Relaxed surfaces of BGe4Fe21As3 (P-3m1)

Miller indices refer to the conventional cell with roughly a = 5.2 Å, c = 14.8 Å. A slab's termination, or an adsorbate's site, needn't be the most stable one. Unless it was free, the lattice is the bulk crystal's, which may come from another functional.

A (0001) slab (3 As, 1 B, 21 Fe and 4 Ge atoms, net moment 47.9 μB), relaxed in RPBE with the first 16 atoms held:
29
Lattice="5.2564 0 0 -2.6282 4.5522 0 0 0 27.1058" pbc="T T F"
As 0 0 5.718
Fe 2.628 0.047 5.914
Fe 1.355 2.253 5.914
Fe 3.902 2.253 5.914
Fe 1.35 0.779 7.988
Fe 3.906 0.779 7.988
As 0 3.035 7.981
Fe 2.628 2.993 7.988
Ge 0 0 10.095
Fe 2.628 0.002 10.136
Fe 1.316 2.275 10.136
Fe 3.941 2.275 10.136
Fe 0 1.594 12.211
Fe -1.248 3.755 12.211
Fe 1.248 3.755 12.211
Ge 2.628 1.517 12.296
B 0 0 13.371
Fe 1.383 0.799 14.532
Fe 3.873 0.799 14.532
Ge 0 3.035 14.49
Fe 2.628 2.955 14.532
Ge 0 0 16.609
Fe 2.628 0.013 16.649
Fe 1.325 2.27 16.649
Fe 3.931 2.27 16.649
Fe 0 1.547 18.686
Fe -1.289 3.779 18.686
Fe 1.289 3.779 18.686
As 2.628 1.517 18.999

A (0001) slab with H added as an adsorbate (9 As, 3 B, 63 Fe, 12 Ge and 1 H atoms, net moment 143.3 μB), relaxed in RPBE with the first 42 atoms held:
88
Lattice="0 9.1043 0 -7.8846 4.5522 0 0 0 27.1058" pbc="T T F"
As -2.628 1.517 5.607
As -5.256 6.07 5.607
As 0 6.07 5.607
Fe 0 1.548 5.917
Fe -6.544 3.778 5.917
Fe -3.969 3.778 5.917
Fe -1.288 3.778 5.917
Fe -2.628 6.1 5.917
Fe -6.597 8.33 5.917
Fe -3.916 8.33 5.917
Fe -1.34 8.33 5.917
Fe -5.256 10.652 5.917
Ge 0 0 7.989
Fe -3.933 2.271 7.956
Fe -1.323 2.271 7.956
Fe -5.256 4.563 7.956
Ge -2.628 4.552 7.989
Fe 0 4.563 7.956
Fe -6.561 6.823 7.956
Fe -3.952 6.823 7.956
Fe -1.305 6.823 7.956
Ge -5.256 9.104 7.989
Fe -2.628 9.115 7.956
Fe -6.58 11.375 7.956
Fe -1.38 0.797 10.061
Ge -5.256 3.035 10.147
Fe -2.628 2.959 10.061
Ge 0 3.035 10.147
Fe -6.505 5.349 10.061
Fe -4.008 5.349 10.061
Fe -1.248 5.349 10.061
Fe -5.256 7.511 10.061
Fe 0 7.511 10.061
Ge -2.628 7.587 10.147
Fe -6.636 9.901 10.061
Fe -3.876 9.901 10.061
B 0 0 11.228
B -2.628 4.552 11.228
B -5.256 9.104 11.228
Ge -2.628 1.517 12.309
Ge -5.256 6.07 12.309
Ge 0 6.07 12.309
Fe 0 1.595 12.391
Fe -6.503 3.754 12.388
Fe -4.01 3.754 12.388
Fe -1.247 3.755 12.391
Fe -2.628 6.147 12.391
Fe -6.638 8.307 12.391
Fe -3.875 8.307 12.391
Fe -1.381 8.307 12.391
Fe -5.256 10.7 12.388
Ge 0 0 14.498
Fe -3.934 2.271 14.457
Fe -1.321 2.276 14.47
Fe -5.256 4.562 14.457
Ge -2.628 4.552 14.498
Fe -6.567 6.822 14.47
Fe -3.946 6.822 14.47
Fe -1.307 6.828 14.47
Fe -7.881 9.111 14.47
Ge -5.256 9.104 14.498
Fe -2.631 9.111 14.47
Fe -6.579 11.375 14.457
Fe -1.351 0.78 16.608
As -5.256 3.035 16.561
Fe -2.641 2.995 16.618
As 0 3.035 16.62
Fe -6.529 5.32 16.618
Fe -3.983 5.32 16.618
Fe -1.277 5.332 16.608
Fe -5.256 7.544 16.608
As -2.628 7.587 16.62
Fe -6.599 9.894 16.618
Fe -3.914 9.894 16.618
Fe -7.872 12.099 16.618
Fe -3.921 2.264 18.72
Fe -1.377 2.272 18.68
Fe -5.256 4.576 18.72
Fe -6.536 6.776 18.68
Fe -3.977 6.776 18.68
Fe -1.252 6.824 18.68
Fe -7.857 9.16 18.68
Fe -2.656 9.16 18.68
Fe -6.592 11.368 18.72
As -0.044 0.026 18.857
As -2.584 4.578 18.857
As -5.256 9.053 18.857
H -5.256 3.035 19.652

A (0001) slab with H added as an adsorbate (9 As, 3 B, 63 Fe, 12 Ge and 1 H atoms, net moment 143.9 μB), relaxed in RPBE with the first 48 atoms held:
88
Lattice="0 9.1043 0 -7.8846 4.5522 0 0 0 27.1058" pbc="T T F"
As 0 0 5.718
As -2.628 4.552 5.718
As -5.256 9.104 5.718
Fe -3.902 2.253 5.914
Fe -1.355 2.253 5.914
Fe -5.256 4.599 5.914
Fe 0 4.599 5.914
Fe -6.53 6.805 5.914
Fe -3.983 6.805 5.914
Fe -1.273 6.805 5.914
Fe -2.628 9.151 5.914
Fe -6.611 11.357 5.914
Fe -1.35 0.779 7.988
As -5.256 3.035 7.981
Fe -2.628 2.993 7.988
As 0 3.035 7.981
Fe -6.535 5.332 7.988
Fe -3.978 5.332 7.988
Fe -1.278 5.332 7.988
Fe -5.256 7.546 7.988
Fe 0 7.546 7.988
As -2.628 7.587 7.981
Fe -6.606 9.884 7.988
Fe -3.906 9.884 7.988
Ge 0 0 10.095
Fe -3.941 2.275 10.136
Fe -1.316 2.275 10.136
Fe -5.256 4.554 10.136
Ge -2.628 4.552 10.095
Fe 0 4.554 10.136
Fe -6.569 6.827 10.136
Fe -3.944 6.827 10.136
Fe -1.313 6.827 10.136
Ge -5.256 9.104 10.095
Fe -2.628 9.106 10.136
Fe -6.572 11.38 10.136
Fe 0 1.594 12.211
Fe -6.505 3.755 12.211
Fe -4.008 3.755 12.211
Fe -1.248 3.755 12.211
Fe -2.628 6.146 12.211
Fe -6.636 8.308 12.211
Fe -3.876 8.308 12.211
Fe -1.38 8.308 12.211
Fe -5.256 10.698 12.211
Ge -2.628 1.517 12.296
Ge -5.256 6.07 12.296
Ge 0 6.07 12.296
B 0 0 13.369
B -2.628 4.552 13.374
B -5.256 9.104 13.374
Fe -1.387 0.801 14.52
Ge -5.255 3.034 14.486
Fe -2.624 2.955 14.537
Ge 0 3.037 14.487
Fe -4.013 5.347 14.537
Fe -6.498 5.353 14.52
Fe -1.247 5.354 14.537
Fe -5.26 7.508 14.537
Fe 0 7.503 14.52
Ge -2.63 7.586 14.487
Fe -6.637 9.906 14.537
Fe -3.872 9.899 14.537
Ge 0 0 16.579
Fe -3.93 2.269 16.643
Fe -1.317 2.262 16.65
Fe -5.267 4.562 16.649
Ge -2.628 4.552 16.614
Fe 0 4.567 16.643
Fe -3.955 6.821 16.643
Ge -5.256 9.104 16.614
Fe -2.618 9.114 16.65
Fe -6.584 11.385 16.649
Fe -6.568 6.814 16.65
Fe -1.301 6.833 16.65
Fe -0.001 1.529 18.714
Fe -1.298 3.749 18.679
Fe -6.56 3.787 18.713
Fe -3.988 3.802 18.678
Fe -2.598 6.105 18.679
Fe -6.586 8.302 18.679
Fe -1.324 8.341 18.714
Fe -3.896 8.354 18.679
Fe -5.287 10.657 18.678
As -2.688 1.552 18.97
As -0.001 6.003 18.969
As -5.199 6.103 18.969
H -7.882 4.551 19.669

A (0001) slab with H added as an adsorbate (9 As, 3 B, 63 Fe, 12 Ge and 1 H atoms, net moment 143.5 μB), relaxed in RPBE with the first 42 atoms held:
88
Lattice="0 9.1043 0 -7.8846 4.5522 0 0 0 27.1058" pbc="T T F"
As -2.628 1.517 5.607
As -5.256 6.07 5.607
As 0 6.07 5.607
Fe 0 1.548 5.917
Fe -6.544 3.778 5.917
Fe -3.969 3.778 5.917
Fe -1.288 3.778 5.917
Fe -2.628 6.1 5.917
Fe -6.597 8.33 5.917
Fe -3.916 8.33 5.917
Fe -1.34 8.33 5.917
Fe -5.256 10.652 5.917
Ge 0 0 7.989
Fe -3.933 2.271 7.956
Fe -1.323 2.271 7.956
Fe -5.256 4.563 7.956
Ge -2.628 4.552 7.989
Fe 0 4.563 7.956
Fe -6.561 6.823 7.956
Fe -3.952 6.823 7.956
Fe -1.305 6.823 7.956
Ge -5.256 9.104 7.989
Fe -2.628 9.115 7.956
Fe -6.58 11.375 7.956
Fe -1.38 0.797 10.061
Ge -5.256 3.035 10.147
Fe -2.628 2.959 10.061
Ge 0 3.035 10.147
Fe -6.505 5.349 10.061
Fe -4.008 5.349 10.061
Fe -1.248 5.349 10.061
Fe -5.256 7.511 10.061
Fe 0 7.511 10.061
Ge -2.628 7.587 10.147
Fe -6.636 9.901 10.061
Fe -3.876 9.901 10.061
B 0 0 11.228
B -2.628 4.552 11.228
B -5.256 9.104 11.228
Ge -2.628 1.517 12.309
Ge -5.256 6.07 12.309
Ge 0 6.07 12.309
Fe -0.004 1.596 12.389
Fe -6.503 3.755 12.388
Fe -4.008 3.751 12.389
Fe -1.248 3.751 12.389
Fe -2.628 6.147 12.388
Fe -6.638 8.307 12.388
Fe -3.873 8.31 12.389
Fe -1.384 8.31 12.389
Fe -5.253 10.7 12.389
Fe -3.936 2.272 14.479
Fe -1.32 2.273 14.479
Ge -7.883 4.551 14.487
Fe -5.253 4.554 14.462
Ge -2.628 4.554 14.487
Fe -0.004 4.555 14.462
Fe -6.57 6.824 14.462
Fe -3.946 6.83 14.462
Fe -1.31 6.83 14.462
Ge -5.258 9.104 14.487
Fe -2.628 9.111 14.479
Fe -6.571 11.376 14.462
Fe -1.344 0.776 16.626
As -5.242 3.026 16.638
Fe -2.628 3 16.626
As -0.014 3.027 16.638
Fe -6.527 5.319 16.592
Fe -3.972 5.345 16.592
Fe -1.285 5.344 16.592
Fe -5.271 7.545 16.592
As -2.628 7.603 16.638
Fe -6.614 9.872 16.592
Fe -3.912 9.88 16.626
Fe -7.87 12.097 16.592
Fe -3.893 2.248 18.739
Fe -1.362 2.248 18.739
Fe -5.232 4.603 18.668
Fe -0.025 4.603 18.668
Fe -6.538 6.781 18.668
Fe -3.999 6.824 18.668
Fe -1.257 6.824 18.668
Fe -2.628 9.16 18.739
Fe -6.602 11.333 18.668
As -7.839 4.526 18.872
As -2.628 4.606 18.873
As -5.303 9.078 18.873
H -2.627 1.517 19.751

A (0001) slab (9 As, 3 B, 63 Fe and 12 Ge atoms, net moment 143.9 μB), relaxed in RPBE with the first 42 atoms held:
87
Lattice="0 9.1043 0 -7.8846 4.5522 0 0 0 27.1058" pbc="T T F"
As -2.628 1.517 5.607
As -5.256 6.07 5.607
As 0 6.07 5.607
Fe 0 1.548 5.917
Fe -6.544 3.778 5.917
Fe -3.969 3.778 5.917
Fe -1.288 3.778 5.917
Fe -2.628 6.1 5.917
Fe -6.597 8.33 5.917
Fe -3.916 8.33 5.917
Fe -1.34 8.33 5.917
Fe -5.256 10.652 5.917
Ge 0 0 7.989
Fe -3.933 2.271 7.956
Fe -1.323 2.271 7.956
Fe -5.256 4.563 7.956
Ge -2.628 4.552 7.989
Fe 0 4.563 7.956
Fe -6.561 6.823 7.956
Fe -3.952 6.823 7.956
Fe -1.305 6.823 7.956
Ge -5.256 9.104 7.989
Fe -2.628 9.115 7.956
Fe -6.58 11.375 7.956
Fe -1.38 0.797 10.061
Ge -5.256 3.035 10.147
Fe -2.628 2.959 10.061
Ge 0 3.035 10.147
Fe -6.505 5.349 10.061
Fe -4.008 5.349 10.061
Fe -1.248 5.349 10.061
Fe -5.256 7.511 10.061
Fe 0 7.511 10.061
Ge -2.628 7.587 10.147
Fe -6.636 9.901 10.061
Fe -3.876 9.901 10.061
B 0 0 11.228
B -2.628 4.552 11.228
B -5.256 9.104 11.228
Ge -2.628 1.517 12.309
Ge -5.256 6.07 12.309
Ge 0 6.07 12.309
Fe -0.001 1.596 12.389
Fe -6.503 3.754 12.389
Fe -4.01 3.754 12.389
Fe -1.246 3.755 12.389
Fe -2.627 6.148 12.389
Fe -6.638 8.305 12.389
Fe -3.875 8.305 12.389
Fe -1.383 8.307 12.389
Fe -5.256 10.7 12.389
Ge -0.001 0.001 14.491
Fe -3.938 2.274 14.471
Fe -1.32 2.274 14.469
Fe -5.256 4.557 14.471
Ge -2.627 4.553 14.491
Fe -6.565 6.824 14.469
Fe -3.948 6.824 14.469
Fe -1.308 6.826 14.469
Fe -7.884 9.111 14.469
Ge -5.256 9.103 14.491
Fe -2.629 9.111 14.469
Fe -6.575 11.378 14.471
Fe -1.349 0.779 16.608
As -5.256 3.035 16.628
Fe -2.63 2.994 16.611
As 0 3.035 16.616
Fe -6.534 5.33 16.611
Fe -3.979 5.33 16.611
Fe -1.279 5.331 16.608
Fe -5.256 7.547 16.608
As -2.628 7.587 16.616
Fe -6.605 9.885 16.611
Fe -3.907 9.885 16.611
Fe -7.883 12.098 16.611
Fe -3.902 2.253 18.696
Fe -1.356 2.253 18.687
Fe -5.256 4.599 18.696
Fe -6.53 6.803 18.687
Fe -3.983 6.803 18.687
Fe -1.272 6.806 18.687
Fe -7.883 9.152 18.687
Fe -2.629 9.152 18.687
Fe -6.611 11.357 18.696
As 0 0 18.902
As -2.629 4.552 18.902
As -5.256 9.105 18.902

A (0001) slab with S added as an adsorbate (9 As, 3 B, 63 Fe, 12 Ge and 1 S atoms, net moment 142.9 μB), relaxed in RPBE with the first 42 atoms held:
88
Lattice="0 9.1043 0 -7.8846 4.5522 0 0 0 27.1058" pbc="T T F"
As -2.628 1.517 5.607
As -5.256 6.07 5.607
As 0 6.07 5.607
Fe 0 1.548 5.917
Fe -6.544 3.778 5.917
Fe -3.969 3.778 5.917
Fe -1.288 3.778 5.917
Fe -2.628 6.1 5.917
Fe -6.597 8.33 5.917
Fe -3.916 8.33 5.917
Fe -1.34 8.33 5.917
Fe -5.256 10.652 5.917
Ge 0 0 7.989
Fe -3.933 2.271 7.956
Fe -1.323 2.271 7.956
Fe -5.256 4.563 7.956
Ge -2.628 4.552 7.989
Fe 0 4.563 7.956
Fe -6.561 6.823 7.956
Fe -3.952 6.823 7.956
Fe -1.305 6.823 7.956
Ge -5.256 9.104 7.989
Fe -2.628 9.115 7.956
Fe -6.58 11.375 7.956
Fe -1.38 0.797 10.061
Ge -5.256 3.035 10.147
Fe -2.628 2.959 10.061
Ge 0 3.035 10.147
Fe -6.505 5.349 10.061
Fe -4.008 5.349 10.061
Fe -1.248 5.349 10.061
Fe -5.256 7.511 10.061
Fe 0 7.511 10.061
Ge -2.628 7.587 10.147
Fe -6.636 9.901 10.061
Fe -3.876 9.901 10.061
B 0 0 11.228
B -2.628 4.552 11.228
B -5.256 9.104 11.228
Ge -2.628 1.517 12.309
Ge -5.256 6.07 12.309
Ge 0 6.07 12.309
Fe -0.001 1.595 12.388
Fe -6.503 3.755 12.389
Fe -4.01 3.755 12.389
Fe -1.246 3.755 12.388
Fe -2.627 6.147 12.388
Fe -6.637 8.306 12.388
Fe -3.876 8.306 12.388
Fe -1.382 8.308 12.388
Fe -5.256 10.699 12.389
Ge -0.002 0.001 14.498
Fe -3.941 2.276 14.465
Fe -1.324 2.28 14.463
Fe -5.256 4.553 14.465
Ge -2.627 4.553 14.498
Fe -6.569 6.818 14.463
Fe -3.944 6.818 14.463
Fe -1.305 6.832 14.463
Fe -7.877 9.111 14.463
Ge -5.256 9.103 14.498
Fe -2.636 9.111 14.463
Fe -6.571 11.38 14.465
Fe -1.354 0.781 16.594
As -5.256 3.035 16.635
Fe -2.643 2.989 16.613
As 0 3.035 16.611
Fe -6.524 5.321 16.613
Fe -3.989 5.321 16.613
Fe -1.275 5.334 16.594
Fe -5.256 7.541 16.594
As -2.628 7.587 16.611
Fe -6.602 9.899 16.613
Fe -3.91 9.899 16.613
Fe -7.87 12.094 16.613
Fe -1.369 2.276 18.667
Fe -6.543 6.78 18.667
Fe -3.97 6.78 18.667
Fe -1.259 6.829 18.667
Fe -7.857 9.152 18.667
Fe -2.656 9.152 18.667
As -0.065 0.037 18.811
Fe -3.882 2.241 18.79
Fe -5.256 4.622 18.79
As -2.563 4.59 18.811
As -5.256 9.029 18.811
Fe -6.631 11.346 18.79
S -5.256 3.035 20.437

A (0001) slab with S added as an adsorbate (9 As, 3 B, 63 Fe, 12 Ge and 1 S atoms, net moment 143.2 μB), relaxed in RPBE with the first 48 atoms held:
88
Lattice="0 9.1043 0 -7.8846 4.5522 0 0 0 27.1058" pbc="T T F"
As 0 0 5.718
As -2.628 4.552 5.718
As -5.256 9.104 5.718
Fe -3.902 2.253 5.914
Fe -1.355 2.253 5.914
Fe -5.256 4.599 5.914
Fe 0 4.599 5.914
Fe -6.53 6.805 5.914
Fe -3.983 6.805 5.914
Fe -1.273 6.805 5.914
Fe -2.628 9.151 5.914
Fe -6.611 11.357 5.914
Fe -1.35 0.779 7.988
As -5.256 3.035 7.981
Fe -2.628 2.993 7.988
As 0 3.035 7.981
Fe -6.535 5.332 7.988
Fe -3.978 5.332 7.988
Fe -1.278 5.332 7.988
Fe -5.256 7.546 7.988
Fe 0 7.546 7.988
As -2.628 7.587 7.981
Fe -6.606 9.884 7.988
Fe -3.906 9.884 7.988
Ge 0 0 10.095
Fe -3.941 2.275 10.136
Fe -1.316 2.275 10.136
Fe -5.256 4.554 10.136
Ge -2.628 4.552 10.095
Fe 0 4.554 10.136
Fe -6.569 6.827 10.136
Fe -3.944 6.827 10.136
Fe -1.313 6.827 10.136
Ge -5.256 9.104 10.095
Fe -2.628 9.106 10.136
Fe -6.572 11.38 10.136
Fe 0 1.594 12.211
Fe -6.505 3.755 12.211
Fe -4.008 3.755 12.211
Fe -1.248 3.755 12.211
Fe -2.628 6.146 12.211
Fe -6.636 8.308 12.211
Fe -3.876 8.308 12.211
Fe -1.38 8.308 12.211
Fe -5.256 10.698 12.211
Ge -2.628 1.517 12.296
Ge -5.256 6.07 12.296
Ge 0 6.07 12.296
B 0 0 13.367
B -2.628 4.552 13.375
B -5.256 9.104 13.375
Fe -1.384 0.799 14.522
Ge -5.256 3.035 14.478
Fe -2.624 2.954 14.532
Ge 0 3.035 14.478
Fe -4.015 5.347 14.532
Fe -6.5 5.352 14.522
Fe -1.246 5.355 14.532
Fe -5.261 7.506 14.532
Fe 0 7.506 14.522
Ge -2.628 7.587 14.478
Fe -6.638 9.907 14.532
Fe -3.87 9.899 14.532
Ge 0 0 16.629
Fe -3.937 2.273 16.632
Fe -1.315 2.261 16.639
Fe -5.269 4.561 16.639
Ge -2.628 4.552 16.603
Fe 0 4.558 16.632
Fe -6.569 6.813 16.639
Fe -3.948 6.825 16.632
Fe -1.301 6.835 16.639
Ge -5.256 9.104 16.603
Fe -2.616 9.113 16.639
Fe -6.584 11.387 16.639
Fe -1.308 3.748 18.666
Fe -3.985 3.811 18.666
Fe -2.592 6.098 18.666
Fe -6.577 8.3 18.666
Fe -3.9 8.363 18.666
Fe -5.293 10.65 18.666
Fe 0 1.572 18.751
Fe -6.523 3.766 18.751
Fe -1.362 8.318 18.751
As -2.714 1.567 18.905
As 0 5.97 18.905
As -5.17 6.119 18.905
S 0 0 20.41

A (0001) slab with S added as an adsorbate (9 As, 3 B, 63 Fe, 12 Ge and 1 S atoms, net moment 143.1 μB), relaxed in RPBE with the first 42 atoms held:
88
Lattice="0 9.1043 0 -7.8846 4.5522 0 0 0 27.1058" pbc="T T F"
As -2.628 1.517 5.607
As -5.256 6.07 5.607
As 0 6.07 5.607
Fe 0 1.548 5.917
Fe -6.544 3.778 5.917
Fe -3.969 3.778 5.917
Fe -1.288 3.778 5.917
Fe -2.628 6.1 5.917
Fe -6.597 8.33 5.917
Fe -3.916 8.33 5.917
Fe -1.34 8.33 5.917
Fe -5.256 10.652 5.917
Ge 0 0 7.989
Fe -3.933 2.271 7.956
Fe -1.323 2.271 7.956
Fe -5.256 4.563 7.956
Ge -2.628 4.552 7.989
Fe 0 4.563 7.956
Fe -6.561 6.823 7.956
Fe -3.952 6.823 7.956
Fe -1.305 6.823 7.956
Ge -5.256 9.104 7.989
Fe -2.628 9.115 7.956
Fe -6.58 11.375 7.956
Fe -1.38 0.797 10.061
Ge -5.256 3.035 10.147
Fe -2.628 2.959 10.061
Ge 0 3.035 10.147
Fe -6.505 5.349 10.061
Fe -4.008 5.349 10.061
Fe -1.248 5.349 10.061
Fe -5.256 7.511 10.061
Fe 0 7.511 10.061
Ge -2.628 7.587 10.147
Fe -6.636 9.901 10.061
Fe -3.876 9.901 10.061
B 0 0 11.228
B -2.628 4.552 11.228
B -5.256 9.104 11.228
Ge -2.628 1.517 12.309
Ge -5.256 6.07 12.309
Ge 0 6.07 12.309
Fe -6.499 3.761 12.391
Fe -4.013 3.761 12.391
Fe -1.245 3.754 12.38
Fe -7.877 6.147 12.391
Fe -2.636 6.147 12.391
Fe -6.634 8.3 12.391
Fe -3.879 8.3 12.391
Fe -1.383 8.306 12.38
Fe -5.256 10.701 12.38
Fe -3.941 2.279 14.457
Fe -1.312 2.273 14.457
Ge -7.883 4.553 14.485
Fe -5.256 4.56 14.49
Ge -2.629 4.553 14.485
Fe -6.564 6.824 14.49
Fe -3.949 6.824 14.49
Fe -1.316 6.826 14.457
Fe -7.881 9.104 14.457
Ge -5.256 9.103 14.485
Fe -2.631 9.104 14.457
Fe -6.572 11.383 14.457
Fe -2.612 2.991 16.581
As -5.256 3.061 16.64
Fe -1.268 5.318 16.581
Fe -0.017 7.543 16.581
As -7.862 7.574 16.64
As -2.651 7.574 16.64
Fe -6.6 9.899 16.581
Fe -3.913 9.899 16.581
Fe -1.36 9.87 16.581
Fe -6.535 5.331 16.653
Fe -3.978 5.331 16.653
Fe -5.256 7.546 16.653
Fe -1.339 2.22 18.664
Fe -3.881 2.282 18.664
Fe -1.289 6.772 18.664
Fe -7.849 9.154 18.664
Fe -2.664 9.154 18.664
Fe -6.632 11.387 18.664
Fe -5.256 4.534 18.774
As -2.545 4.504 18.835
Fe -6.587 6.838 18.774
Fe -3.926 6.838 18.774
As -0.083 9.056 18.835
As -5.256 9.2 18.835
S -5.256 6.069 20.427

A (0001) slab (9 As, 3 B, 63 Fe and 12 Ge atoms, net moment 143.8 μB), relaxed in RPBE with the first 48 atoms held:
87
Lattice="0 9.1043 0 -7.8846 4.5522 0 0 0 27.1058" pbc="T T F"
As 0 0 5.718
As -2.628 4.552 5.718
As -5.256 9.104 5.718
Fe -3.902 2.253 5.914
Fe -1.355 2.253 5.914
Fe -5.256 4.599 5.914
Fe 0 4.599 5.914
Fe -6.53 6.805 5.914
Fe -3.983 6.805 5.914
Fe -1.273 6.805 5.914
Fe -2.628 9.151 5.914
Fe -6.611 11.357 5.914
Fe -1.35 0.779 7.988
As -5.256 3.035 7.981
Fe -2.628 2.993 7.988
As 0 3.035 7.981
Fe -6.535 5.332 7.988
Fe -3.978 5.332 7.988
Fe -1.278 5.332 7.988
Fe -5.256 7.546 7.988
Fe 0 7.546 7.988
As -2.628 7.587 7.981
Fe -6.606 9.884 7.988
Fe -3.906 9.884 7.988
Ge 0 0 10.095
Fe -3.941 2.275 10.136
Fe -1.316 2.275 10.136
Fe -5.256 4.554 10.136
Ge -2.628 4.552 10.095
Fe 0 4.554 10.136
Fe -6.569 6.827 10.136
Fe -3.944 6.827 10.136
Fe -1.313 6.827 10.136
Ge -5.256 9.104 10.095
Fe -2.628 9.106 10.136
Fe -6.572 11.38 10.136
Fe 0 1.594 12.211
Fe -6.505 3.755 12.211
Fe -4.008 3.755 12.211
Fe -1.248 3.755 12.211
Fe -2.628 6.146 12.211
Fe -6.636 8.308 12.211
Fe -3.876 8.308 12.211
Fe -1.38 8.308 12.211
Fe -5.256 10.698 12.211
Ge -2.628 1.517 12.296
Ge -5.256 6.07 12.296
Ge 0 6.07 12.296
B 0 0 13.371
B -2.628 4.552 13.371
B -5.256 9.104 13.371
Fe -1.385 0.8 14.53
Ge -5.255 3.034 14.486
Fe -2.627 2.955 14.53
Ge 0 3.036 14.486
Fe -6.5 5.352 14.53
Fe -4.012 5.35 14.53
Fe -1.245 5.351 14.53
Fe -5.257 7.507 14.53
Fe 0 7.505 14.53
Ge -2.629 7.586 14.486
Fe -6.639 9.904 14.53
Fe -3.873 9.902 14.53
Ge 0 0 16.607
Fe -3.927 2.267 16.646
Fe -1.323 2.27 16.648
Fe -5.257 4.563 16.648
Ge -2.628 4.552 16.606
Fe 0 4.569 16.646
Fe -6.561 6.822 16.648
Fe -3.957 6.82 16.646
Fe -1.304 6.823 16.648
Ge -5.256 9.104 16.606
Fe -2.628 9.115 16.648
Fe -6.58 11.375 16.648
Fe 0 1.548 18.684
Fe -6.544 3.778 18.684
Fe -3.969 3.778 18.684
Fe -1.287 3.778 18.684
Fe -2.628 6.1 18.684
Fe -6.597 8.33 18.684
Fe -3.915 8.33 18.684
Fe -1.34 8.33 18.684
Fe -5.257 10.653 18.684
As -2.628 1.517 19.009
As -5.257 6.069 19.009
As 0 6.07 19.009
